Relaxed structures: Pn-3m Cu2O(111) on Pmc21 ScAlN2(100) [wurtzite (11-20)]

2 cells of Cu2O(111) on 2 of ScAlN2(100), with [10-1] along [010]; the film is strained by −1.3% and −5.0% in the plane and +5.3% along its normal. The learned potential PET-MAD placed the film on the substrate, for up to three pairs of terminations. DFT then relaxed up to 6 Å on each side of the interface, with the rest of the substrate held and the rest of the film rigid, and the same atoms of each slab alone.

The strained slab of Pn-3m Cu2O(111) alone (72 Cu and 36 O atoms), relaxed in r2SCAN+rVV10:
108
Lattice="0 5.9155 0 -9.8678 0 0 0 0 35.84" pbc="T T F"
O -0.432 1.256 6.941
O -5.364 4.824 6.924
Cu -4.598 0.357 7.671
Cu -2.039 1.522 7.706
Cu -9.413 2.619 7.732
Cu -4.487 3.459 7.723
Cu -6.968 4.559 7.696
Cu -9.52 5.727 7.681
Cu -7.426 1.034 7.913
Cu -2.514 5.05 7.92
O -3.743 1.872 8.302
O -8.666 4.208 8.303
O -6.693 1.746 9.508
O -1.756 4.326 9.498
Cu -3.55 1.695 10.153
Cu -1.012 2.827 10.199
Cu -5.943 3.245 10.204
Cu -8.481 4.38 10.154
Cu -5.914 0.279 10.279
Cu -8.337 1.571 10.311
Cu -3.397 4.499 10.311
Cu -0.981 5.792 10.275
O -0.179 1.381 10.941
O -5.107 4.691 10.941
O -3.413 1.553 11.999
O -8.347 4.515 12
Cu -7.554 0.076 12.758
Cu -2.62 0.076 12.756
Cu -5.088 1.556 12.757
Cu -0.155 1.554 12.758
Cu -7.553 3.034 12.756
Cu -2.62 3.034 12.758
Cu -5.089 4.512 12.758
Cu -0.154 4.513 12.757
O -6.761 1.554 13.493
O -1.827 4.512 13.493
O -0.125 1.555 14.601
O -5.059 4.513 14.601
Cu -9.198 0.076 15.335
Cu -4.265 0.076 15.336
Cu -6.734 1.554 15.336
Cu -1.799 1.556 15.336
Cu -9.199 3.034 15.336
Cu -4.264 3.034 15.335
Cu -6.733 4.513 15.336
Cu -1.8 4.512 15.336
O -3.472 1.554 16.071
O -8.406 4.512 16.071
O -6.703 1.555 17.179
O -1.769 4.513 17.179
Cu -5.909 0.076 17.913
Cu -0.976 0.076 17.915
Cu -8.377 1.556 17.914
Cu -3.444 1.554 17.915
Cu -5.91 3.034 17.915
Cu -0.975 3.034 17.913
Cu -8.378 4.512 17.915
Cu -3.443 4.513 17.914
O -0.182 1.554 18.65
O -5.116 4.512 18.65
O -3.414 1.555 19.758
O -8.348 4.513 19.758
Cu -7.554 0.076 20.493
Cu -2.62 0.076 20.492
Cu -5.088 1.556 20.493
Cu -0.155 1.554 20.493
Cu -7.553 3.034 20.492
Cu -2.62 3.034 20.493
Cu -5.089 4.512 20.493
Cu -0.154 4.513 20.493
O -6.761 1.554 21.228
O -1.827 4.512 21.228
O -0.125 1.555 22.336
O -5.059 4.513 22.336
Cu -9.198 0.076 23.07
Cu -4.265 0.076 23.072
Cu -6.734 1.554 23.072
Cu -1.799 1.556 23.071
Cu -9.199 3.034 23.072
Cu -4.264 3.034 23.07
Cu -6.733 4.513 23.071
Cu -1.8 4.512 23.072
O -3.472 1.554 23.807
O -8.406 4.512 23.807
O -6.696 1.551 24.888
O -1.762 4.508 24.888
Cu -8.405 1.562 25.536
Cu -3.471 4.52 25.536
Cu -5.891 0.085 25.627
Cu -0.937 0.082 25.555
Cu -3.348 1.426 25.646
Cu -5.871 3.04 25.555
Cu -0.957 3.043 25.627
Cu -8.281 4.383 25.646
O -0.184 1.555 26.329
O -5.118 4.513 26.329
O -3.179 1.271 27.486
O -8.113 4.229 27.486
Cu -9.488 0.916 28.02
Cu -4.554 3.873 28.02
Cu -4.907 1.352 28.116
Cu -7.332 2.677 28.117
Cu -2.372 2.798 28.136
Cu -9.841 4.31 28.116
Cu -2.398 5.635 28.117
Cu -7.305 5.755 28.136
O -6.525 1.268 28.907
O -1.591 4.225 28.907

The interface (24 Al, 72 Cu, 48 N, 36 O and 24 Sc atoms), relaxed in r2SCAN+rVV10:
204
Lattice="0 5.9155 0 -9.8678 0 0 0 0 56" pbc="T T F"
N -7.95 2.082 7.126
N -3.016 2.082 7.126
N -5.483 3.836 7.126
N -0.549 3.836 7.126
Al -9.702 2.229 7.435
Al -4.768 2.229 7.435
Al -7.235 3.689 7.435
Al -2.301 3.689 7.435
Sc -7.413 1.004 8.743
Sc -2.479 1.004 8.743
Sc -4.945 4.914 8.745
Sc -0.011 4.914 8.745
N -5.269 1.103 8.83
N -0.335 1.103 8.83
N -7.736 4.816 8.83
N -2.802 4.816 8.83
N -7.897 2.114 10.433
N -2.963 2.114 10.433
N -5.431 3.802 10.432
N -0.497 3.802 10.432
Al -9.78 2.025 10.485
Al -4.846 2.025 10.485
Al -7.314 3.891 10.484
Al -2.38 3.891 10.484
Sc -7.404 1.038 12.112
Sc -2.47 1.038 12.112
N -5.242 1.085 12.112
N -0.308 1.085 12.112
N -7.709 4.83 12.112
N -2.775 4.83 12.112
Sc -4.937 4.878 12.112
Sc -0.003 4.878 12.112
Al -9.776 2.013 13.773
Al -4.842 2.013 13.773
N -7.898 2.132 13.773
N -2.964 2.132 13.773
N -5.431 3.784 13.773
N -0.497 3.784 13.773
Al -7.309 3.903 13.773
Al -2.375 3.903 13.773
Sc -7.404 1.038 15.434
Sc -2.47 1.038 15.434
N -5.242 1.085 15.434
N -0.308 1.085 15.434
N -7.709 4.83 15.434
N -2.775 4.83 15.434
Sc -4.937 4.878 15.434
Sc -0.003 4.878 15.434
Al -9.776 2.013 17.094
Al -4.842 2.013 17.094
N -7.898 2.132 17.094
N -2.964 2.132 17.094
N -5.431 3.784 17.094
N -0.497 3.784 17.094
Al -7.309 3.903 17.094
Al -2.375 3.903 17.094
Sc -7.404 1.038 18.755
Sc -2.47 1.038 18.755
N -5.242 1.085 18.755
N -0.308 1.085 18.755
N -7.709 4.83 18.755
N -2.775 4.83 18.755
Sc -4.937 4.878 18.755
Sc -0.003 4.878 18.755
Al -9.776 2.013 20.416
Al -4.842 2.013 20.416
N -7.898 2.132 20.416
N -2.964 2.132 20.416
N -5.431 3.784 20.416
N -0.497 3.784 20.416
Al -7.309 3.903 20.416
Al -2.375 3.903 20.416
N -7.79 4.87 21.962
Sc -4.887 4.916 22.032
Sc -7.45 1.048 22.116
N -5.258 1.098 22.053
Sc -2.462 1.068 22.098
N -0.322 1.111 22.108
N -2.732 4.848 22.076
Sc -0.075 4.884 22.113
N -5.455 3.818 23.643
Al -7.323 3.981 23.555
Al -4.842 2.058 23.666
Al -9.837 2.056 23.777
N -2.951 2.134 23.797
N -7.966 2.246 23.752
Al -2.416 3.943 23.786
N -0.526 3.853 23.889
N -7.576 5.16 25.002
N -5.391 1.135 25.204
N -3.107 4.92 25.275
Sc -5.294 4.982 25.311
N -0.308 0.999 25.395
Sc -7.457 1.229 25.419
Sc -2.555 0.989 25.483
Sc -9.559 4.876 25.498
Cu -3.178 3.668 26.668
Cu -5.082 1.851 26.979
Cu -0.154 1.349 27.229
O -3.112 1.874 27.282
O -8.807 4.231 27.406
Cu -7.674 2.858 27.896
Cu -5.307 3.991 27.998
Cu -7.694 5.66 27.958
Cu -0.616 4.325 28.136
Cu -2.834 0.318 28.206
O -6.697 1.323 28.212
O -2.392 4.466 28.479
O -0.164 1.556 29.146
O -5.256 4.713 29.738
Cu -9.38 0.09 30.07
Cu -6.788 1.527 30.086
Cu -1.766 1.657 30.104
Cu -9.337 2.968 30.132
Cu -6.971 4.599 30.344
Cu -2.067 4.562 30.255
Cu -4.348 0.264 30.364
Cu -4.406 3.232 30.435
O -3.429 1.755 30.928
O -8.7 4.513 30.937
O -6.802 1.666 31.965
O -1.847 4.626 32.063
Cu -5.998 0.188 32.755
Cu -1.065 0.188 32.757
Cu -8.467 1.667 32.756
Cu -3.534 1.666 32.757
Cu -5.999 3.145 32.757
Cu -1.064 3.146 32.755
Cu -8.468 4.624 32.757
Cu -3.533 4.625 32.756
O -0.272 1.666 33.492
O -5.206 4.624 33.492
O -3.503 1.667 34.6
O -8.437 4.625 34.6
Cu -7.644 0.188 35.335
Cu -2.709 0.188 35.334
Cu -5.178 1.667 35.335
Cu -0.245 1.666 35.335
Cu -7.643 3.146 35.334
Cu -2.71 3.145 35.335
Cu -5.178 4.624 35.335
Cu -0.244 4.625 35.335
O -6.85 1.666 36.07
O -1.917 4.624 36.07
O -0.214 1.667 37.178
O -5.148 4.625 37.178
Cu -9.288 0.188 37.912
Cu -4.354 0.188 37.914
Cu -6.823 1.666 37.914
Cu -1.888 1.667 37.913
Cu -9.288 3.145 37.914
Cu -4.354 3.146 37.912
Cu -6.822 4.625 37.913
Cu -1.889 4.624 37.914
O -3.561 1.666 38.649
O -8.495 4.624 38.649
O -6.793 1.667 39.757
O -1.859 4.625 39.757
Cu -5.998 0.188 40.491
Cu -1.065 0.188 40.492
Cu -8.467 1.667 40.491
Cu -3.534 1.666 40.492
Cu -5.999 3.145 40.492
Cu -1.064 3.146 40.491
Cu -8.468 4.624 40.492
Cu -3.533 4.625 40.491
O -0.272 1.666 41.227
O -5.206 4.624 41.227
O -3.503 1.667 42.335
O -8.437 4.625 42.335
Cu -7.644 0.188 43.071
Cu -2.709 0.188 43.069
Cu -5.178 1.667 43.07
Cu -0.245 1.666 43.071
Cu -7.643 3.146 43.069
Cu -2.71 3.145 43.071
Cu -5.178 4.624 43.071
Cu -0.244 4.625 43.07
O -6.85 1.666 43.806
O -1.917 4.624 43.806
O -0.207 1.662 44.887
O -5.141 4.62 44.887
Cu -1.916 1.674 45.535
Cu -6.85 4.631 45.535
Cu -9.27 0.197 45.626
Cu -4.316 0.194 45.554
Cu -6.726 1.537 45.646
Cu -9.25 3.152 45.554
Cu -4.336 3.155 45.626
Cu -1.792 4.495 45.646
O -3.563 1.667 46.328
O -8.497 4.625 46.328
O -6.557 1.383 47.485
O -1.624 4.34 47.485
Cu -2.999 1.027 48.019
Cu -7.933 3.985 48.019
Cu -8.286 1.464 48.115
Cu -0.843 2.789 48.116
Cu -5.75 2.909 48.135
Cu -3.352 4.422 48.115
Cu -5.776 5.747 48.116
Cu -0.816 5.867 48.135
O -0.036 1.379 48.906
O -4.97 4.337 48.906
